Relaxed structures: Pm-3m KHgF3(100) on Fd-3m Si(111)

3 cells of KHgF3(100) on 5 of Si(111), with [011] along [1-21]; the film is strained by +4.3% and +0.4% in the plane and −1.4% along its normal. The learned potential PET-MAD placed the film on the substrate, for up to three pairs of terminations. DFT then relaxed up to 6 Å on each side of the interface, with the rest of the substrate held and the rest of the film rigid, and the same atoms of each slab alone.

The interface (45 F, 5 H, 15 Hg, 15 K and 80 Si atoms), relaxed in r2SCAN+rVV10:
160
Lattice="0 6.6516 0 -9.6007 -3.3258 0 0 0 60.48" pbc="T T F"
H -9.589 -3.32 7.355
H -7.669 0.006 7.355
H -3.829 0.006 7.355
H -5.749 3.332 7.355
H -1.909 3.332 7.355
Si -9.592 -3.322 8.848
Si -7.672 0.004 8.848
Si -3.832 0.004 8.848
Si -5.752 3.33 8.848
Si -1.911 3.33 8.848
Si -7.673 -2.215 9.605
Si -9.593 1.111 9.605
Si -5.753 1.111 9.605
Si -1.913 1.111 9.605
Si -3.833 4.437 9.605
Si -7.671 -2.214 11.954
Si -9.591 1.112 11.954
Si -5.751 1.112 11.954
Si -1.911 1.112 11.954
Si -3.831 4.438 11.954
Si -9.591 -1.106 12.733
Si -5.751 -1.106 12.733
Si -7.671 2.22 12.733
Si -3.831 2.22 12.733
Si -1.911 5.546 12.733
Si -5.76 -1.109 15.08
Si -7.681 2.217 15.08
Si -3.84 2.217 15.08
Si 0 2.217 15.08
Si -1.92 5.543 15.08
Si -7.681 0 15.864
Si -3.84 0 15.864
Si 0 0 15.864
Si -5.76 3.326 15.864
Si -1.92 3.326 15.864
Si -7.681 0 18.216
Si -3.84 0 18.216
Si 0 0 18.216
Si -5.76 3.326 18.216
Si -1.92 3.326 18.216
Si -7.681 -2.217 18.999
Si -5.76 1.109 18.999
Si -1.92 1.109 18.999
Si -3.84 4.434 18.999
Si 0 4.434 18.999
Si -7.681 -2.217 21.351
Si -5.76 1.109 21.351
Si -1.92 1.109 21.351
Si -3.84 4.434 21.351
Si 0 4.434 21.351
Si -5.76 -1.109 22.135
Si -7.681 2.217 22.135
Si -3.84 2.217 22.135
Si 0 2.217 22.135
Si -1.92 5.543 22.135
Si -5.76 -1.109 24.487
Si -7.681 2.217 24.487
Si -3.84 2.217 24.487
Si 0 2.217 24.487
Si -1.92 5.543 24.487
Si -7.681 0 25.271
Si -3.84 0 25.271
Si 0 0 25.271
Si -5.76 3.326 25.271
Si -1.92 3.326 25.271
Si -7.711 -0.006 27.615
Si -3.808 0 27.624
Si -0.002 -0.001 27.635
Si -5.776 3.347 27.623
Si -1.897 3.33 27.618
Si -5.767 1.1 28.304
Si -1.897 1.13 28.449
Si -3.826 4.417 28.393
Si -7.708 -2.205 28.457
Si 0.001 4.44 28.48
Si -5.762 1.055 30.61
Si -3.825 4.401 30.739
Si -7.74 -2.179 30.826
Si -1.803 1.21 30.813
Si -0.012 4.422 30.869
Si -3.874 2.136 31.433
Si -5.744 -1.134 31.455
Si -7.616 2.202 31.469
Si -1.956 5.629 31.473
Si -9.571 -1.048 32.105
F -4.163 1.95 33.039
F -7.288 2.159 33.068
F -2.168 5.832 33.092
F -8.497 -0.275 33.185
Hg -1.848 3.155 33.705
Hg -5.555 -1.13 33.815
Hg -9.281 -2.897 33.932
F -3.599 4.14 34.787
F -7.104 -2.248 35.11
F -5.183 -0.07 35.712
F -9.248 2.287 35.655
F -1.769 2.061 35.778
K -5.386 2.61 35.977
K -2.366 -0.581 36.126
K -8.663 -0.431 36.158
F -7.05 -2.347 37.892
Hg -5.45 -0.684 37.892
F -7.05 0.979 37.892
F -3.85 0.979 37.892
F -0.65 0.979 37.892
Hg -8.651 2.642 37.892
Hg -2.25 2.642 37.892
F -3.85 4.305 37.892
F -0.65 4.305 37.892
K -8.651 -0.684 40.116
F -5.45 -0.684 40.116
K -2.25 -0.684 40.116
F -8.651 2.642 40.116
K -5.45 2.642 40.116
F -2.25 2.642 40.116
F -7.05 -2.347 42.339
Hg -5.45 -0.684 42.339
F -7.05 0.979 42.339
F -3.85 0.979 42.339
F -0.65 0.979 42.339
Hg -8.651 2.642 42.339
Hg -2.25 2.642 42.339
F -3.85 4.305 42.339
F -0.65 4.305 42.339
K -8.651 -0.684 44.563
F -5.45 -0.684 44.563
K -2.25 -0.684 44.563
F -8.651 2.642 44.563
K -5.45 2.642 44.563
F -2.25 2.642 44.563
F -7.05 -2.347 46.786
Hg -5.45 -0.684 46.786
F -7.05 0.979 46.786
F -3.85 0.979 46.786
F -0.65 0.979 46.786
Hg -8.651 2.642 46.786
Hg -2.25 2.642 46.786
F -3.85 4.305 46.786
F -0.65 4.305 46.786
K -8.448 -0.972 48.82
K -5.248 2.354 48.82
K -2.047 5.679 48.82
F -5.765 -0.323 48.979
F -8.966 3.002 48.979
F -2.565 3.002 48.979
F -3.383 0.677 50.593
F -6.583 4.003 50.593
F -0.183 4.003 50.593
Hg -5.169 -0.713 51.104
Hg -8.37 2.613 51.104
Hg -1.969 2.613 51.104
F -6.562 1.168 51.374
F -0.161 1.168 51.374
F -3.361 4.494 51.374
K -8.276 -0.422 52.705
K -1.875 -0.422 52.705
K -5.076 2.904 52.705
F -5.825 -1.278 53.115
F -9.026 2.048 53.115
F -2.625 2.048 53.115

The strained slab of Pm-3m KHgF3(100) alone (45 F, 15 Hg and 15 K atoms), relaxed in r2SCAN+rVV10:
75
Lattice="0 6.6516 0 -9.6007 -3.3258 0 0 0 33.6" pbc="T T F"
F -0.512 0.692 6.908
F -3.662 1.055 6.858
Hg -8.517 2.807 7.129
Hg -5.008 -0.533 7.206
F -0.359 3.832 7.202
Hg -2.073 2.628 7.286
F -6.618 -1.826 7.387
F -6.907 1.613 7.38
F -3.524 4.372 7.86
K -8.179 -0.177 9.212
F -5.436 -0.036 9.396
F -2.518 1.976 9.371
F -9.024 2.405 9.37
K -5.175 2.639 9.435
K -2.135 -0.635 9.711
F -7.039 -2.349 11.547
Hg -5.439 -0.687 11.547
F -7.039 0.976 11.547
F -3.839 0.976 11.547
F -0.639 0.976 11.547
Hg -8.639 2.639 11.547
Hg -2.239 2.639 11.547
F -3.839 4.302 11.547
F -0.639 4.302 11.547
K -8.639 -0.687 13.77
F -5.439 -0.687 13.77
K -2.239 -0.687 13.77
F -8.639 2.639 13.77
K -5.439 2.639 13.77
F -2.239 2.639 13.77
F -7.039 -2.349 15.994
Hg -5.439 -0.687 15.994
F -7.039 0.976 15.994
F -3.839 0.976 15.994
F -0.639 0.976 15.994
Hg -8.639 2.639 15.994
Hg -2.239 2.639 15.994
F -3.839 4.302 15.994
F -0.639 4.302 15.994
K -8.639 -0.687 18.218
F -5.439 -0.687 18.218
K -2.239 -0.687 18.218
F -8.639 2.639 18.218
K -5.439 2.639 18.218
F -2.239 2.639 18.218
F -7.039 -2.349 20.441
Hg -5.439 -0.687 20.441
F -7.039 0.976 20.441
F -3.839 0.976 20.441
F -0.639 0.976 20.441
Hg -8.639 2.639 20.441
Hg -2.239 2.639 20.441
F -3.839 4.302 20.441
F -0.639 4.302 20.441
K -8.437 -0.975 22.475
K -5.237 2.351 22.475
K -2.036 5.677 22.475
F -5.754 -0.326 22.634
F -8.954 3 22.634
F -2.554 3 22.634
F -3.372 0.675 24.248
F -6.572 4 24.248
F -0.172 4 24.248
Hg -5.158 -0.716 24.759
Hg -8.358 2.61 24.759
Hg -1.958 2.61 24.759
F -6.551 1.165 25.029
F -0.15 1.165 25.029
F -3.35 4.491 25.029
K -8.265 -0.424 26.359
K -1.864 -0.424 26.359
K -5.064 2.901 26.359
F -5.814 -1.28 26.77
F -9.015 2.045 26.77
F -2.614 2.045 26.77

The interface (45 F, 5 H, 15 Hg, 15 K and 80 Si atoms), relaxed in r2SCAN+rVV10:
160
Lattice="0 6.6516 0 -9.6007 -3.3258 0 0 0 60.48" pbc="T T F"
H -9.589 -3.32 6.799
H -7.669 0.006 6.799
H -3.829 0.006 6.799
H -5.749 3.332 6.799
H -1.909 3.332 6.799
Si -9.592 -3.322 8.293
Si -7.672 0.004 8.293
Si -3.832 0.004 8.293
Si -5.752 3.33 8.293
Si -1.911 3.33 8.293
Si -7.673 -2.215 9.049
Si -9.593 1.111 9.049
Si -5.753 1.111 9.049
Si -1.913 1.111 9.049
Si -3.833 4.437 9.049
Si -7.671 -2.214 11.398
Si -9.591 1.112 11.398
Si -5.751 1.112 11.398
Si -1.911 1.112 11.398
Si -3.831 4.438 11.398
Si -9.591 -1.106 12.178
Si -5.751 -1.106 12.178
Si -7.671 2.22 12.178
Si -3.831 2.22 12.178
Si -1.911 5.546 12.178
Si -5.76 -1.109 14.524
Si -7.681 2.217 14.524
Si -3.84 2.217 14.524
Si 0 2.217 14.524
Si -1.92 5.543 14.524
Si -7.681 0 15.308
Si -3.84 0 15.308
Si 0 0 15.308
Si -5.76 3.326 15.308
Si -1.92 3.326 15.308
Si -7.681 0 17.66
Si -3.84 0 17.66
Si 0 0 17.66
Si -5.76 3.326 17.66
Si -1.92 3.326 17.66
Si -7.681 -2.217 18.444
Si -5.76 1.109 18.444
Si -1.92 1.109 18.444
Si -3.84 4.434 18.444
Si 0 4.434 18.444
Si -7.681 -2.217 20.796
Si -5.76 1.109 20.796
Si -1.92 1.109 20.796
Si -3.84 4.434 20.796
Si 0 4.434 20.796
Si -5.76 -1.109 21.58
Si -7.681 2.217 21.58
Si -3.84 2.217 21.58
Si 0 2.217 21.58
Si -1.92 5.543 21.58
Si -5.76 -1.109 23.931
Si -7.681 2.217 23.931
Si -3.84 2.217 23.931
Si 0 2.217 23.931
Si -1.92 5.543 23.931
Si -7.681 0 24.715
Si -3.84 0 24.715
Si 0 0 24.715
Si -5.76 3.326 24.715
Si -1.92 3.326 24.715
Si -7.669 0.005 27.064
Si -3.835 -0.006 27.074
Si -0.011 -0.002 27.076
Si -5.747 3.319 27.066
Si -1.925 3.331 27.085
Si -7.677 -2.22 27.81
Si -9.59 1.105 27.856
Si -5.75 1.105 27.851
Si -1.926 1.11 27.872
Si -3.841 4.439 27.89
Si -7.681 -2.199 30.158
Si -5.649 1.16 30.201
Si -2.041 1.163 30.245
Si -0.003 4.455 30.237
Si -3.846 4.336 30.274
Si -1.952 5.565 30.828
Si -5.751 -1.079 30.905
Si -7.621 2.224 30.888
Si -0.035 2.196 30.897
Si -3.858 2.219 31.318
F -9.58 -1.171 32.547
F -7.526 2.283 32.538
F -5.87 -1.091 32.556
K -1.99 1.093 34.161
K -8.005 0.273 34.311
K -5.552 3.314 34.251
F -0.386 5.437 34.344
F -0.336 2.482 35.512
F -3.378 2.883 35.513
F -6.978 -1.721 35.57
Hg -8.831 -2.945 35.788
Hg -1.835 4.408 35.795
F -7.23 2.093 35.888
Hg -4.33 -0.403 36.084
F -1.334 -0.092 36.494
K -5.679 3.524 37.844
F -8.311 -2.878 38.03
F -5.278 0.973 37.981
F -1.419 3.861 37.979
K -8.222 0.94 38.372
K -1.842 1.148 38.589
Hg -8.271 -2.433 40.193
F -6.671 -0.77 40.193
F -3.471 -0.77 40.193
Hg -5.071 0.893 40.193
F -6.671 2.556 40.193
F -3.471 2.556 40.193
F -0.27 2.556 40.193
Hg -1.871 4.219 40.193
F -0.27 5.882 40.193
F -8.271 -2.433 42.416
K -8.271 0.893 42.416
F -5.071 0.893 42.416
K -1.871 0.893 42.416
K -5.071 4.219 42.416
F -1.871 4.219 42.416
Hg -8.271 -2.433 44.64
F -6.671 -0.77 44.64
F -3.471 -0.77 44.64
Hg -5.071 0.893 44.64
F -6.671 2.556 44.64
F -3.471 2.556 44.64
F -0.27 2.556 44.64
Hg -1.871 4.219 44.64
F -0.27 5.882 44.64
F -8.271 -2.433 46.863
K -8.271 0.893 46.863
F -5.071 0.893 46.863
K -1.871 0.893 46.863
K -5.071 4.219 46.863
F -1.871 4.219 46.863
Hg -8.271 -2.433 49.087
F -6.671 -0.77 49.087
F -3.471 -0.77 49.087
Hg -5.071 0.893 49.087
F -6.671 2.556 49.087
F -3.471 2.556 49.087
F -0.27 2.556 49.087
Hg -1.871 4.219 49.087
F -0.27 5.882 49.087
F -8.276 -2.478 51.296
F -5.076 0.848 51.296
F -1.875 4.174 51.296
K -8.249 0.902 51.472
K -1.848 0.902 51.472
K -5.049 4.227 51.472
F -6.662 -0.774 53.427
F -3.455 -0.771 53.43
F -6.655 2.555 53.43
F -3.462 2.552 53.427
F -0.254 2.555 53.43
F -0.262 5.877 53.427
Hg -8.26 -2.435 53.547
Hg -5.059 0.891 53.547
Hg -1.859 4.217 53.547

The strained slab of Pm-3m KHgF3(100) alone (45 F, 15 Hg and 15 K atoms), relaxed in r2SCAN+rVV10:
75
Lattice="0 6.6516 0 -9.6007 -3.3258 0 0 0 33.6" pbc="T T F"
F -5.64 0.422 6.949
F -8.373 -2.649 7.061
F -0.791 3.648 7.156
K -5.166 4.556 7.409
K -1.44 1.12 7.511
K -8.046 1.35 7.468
F -3.432 2.722 8.413
F -3.209 -0.601 8.649
Hg -4.95 0.997 8.918
F -6.337 2.899 9.023
Hg -1.725 4.205 9.021
Hg -8.202 -2.225 9.163
F -0.108 5.853 9.413
F -6.863 -0.371 9.519
F -0.433 2.326 9.881
F -4.558 1.208 11.091
F -2.349 4.507 11.13
F -7.771 3.775 11.232
K -1.889 0.588 11.314
K -8.262 1.05 11.31
K -5.049 3.938 11.368
Hg -8.22 -2.458 13.326
F -6.619 -0.795 13.326
F -3.419 -0.795 13.326
Hg -5.019 0.868 13.326
F -6.619 2.531 13.326
F -3.419 2.531 13.326
F -0.219 2.531 13.326
Hg -1.819 4.194 13.326
F -0.219 5.857 13.326
F -8.22 -2.458 15.55
K -8.22 0.868 15.55
F -5.019 0.868 15.55
K -1.819 0.868 15.55
K -5.019 4.194 15.55
F -1.819 4.194 15.55
Hg -8.22 -2.458 17.773
F -6.619 -0.795 17.773
F -3.419 -0.795 17.773
Hg -5.019 0.868 17.773
F -6.619 2.531 17.773
F -3.419 2.531 17.773
F -0.219 2.531 17.773
Hg -1.819 4.194 17.773
F -0.219 5.857 17.773
F -8.22 -2.458 19.997
K -8.22 0.868 19.997
F -5.019 0.868 19.997
K -1.819 0.868 19.997
K -5.019 4.194 19.997
F -1.819 4.194 19.997
Hg -8.22 -2.458 22.22
F -6.619 -0.795 22.22
F -3.419 -0.795 22.22
Hg -5.019 0.868 22.22
F -6.619 2.531 22.22
F -3.419 2.531 22.22
F -0.219 2.531 22.22
Hg -1.819 4.194 22.22
F -0.219 5.857 22.22
F -8.224 -2.502 24.429
F -5.024 0.823 24.429
F -1.824 4.149 24.429
K -8.197 0.877 24.606
K -1.797 0.877 24.606
K -4.997 4.203 24.606
F -6.611 -0.799 26.56
F -3.403 -0.796 26.564
F -6.603 2.53 26.564
F -3.411 2.527 26.56
F -0.203 2.53 26.564
F -0.21 5.853 26.56
Hg -8.208 -2.459 26.68
Hg -5.008 0.866 26.68
Hg -1.808 4.192 26.68
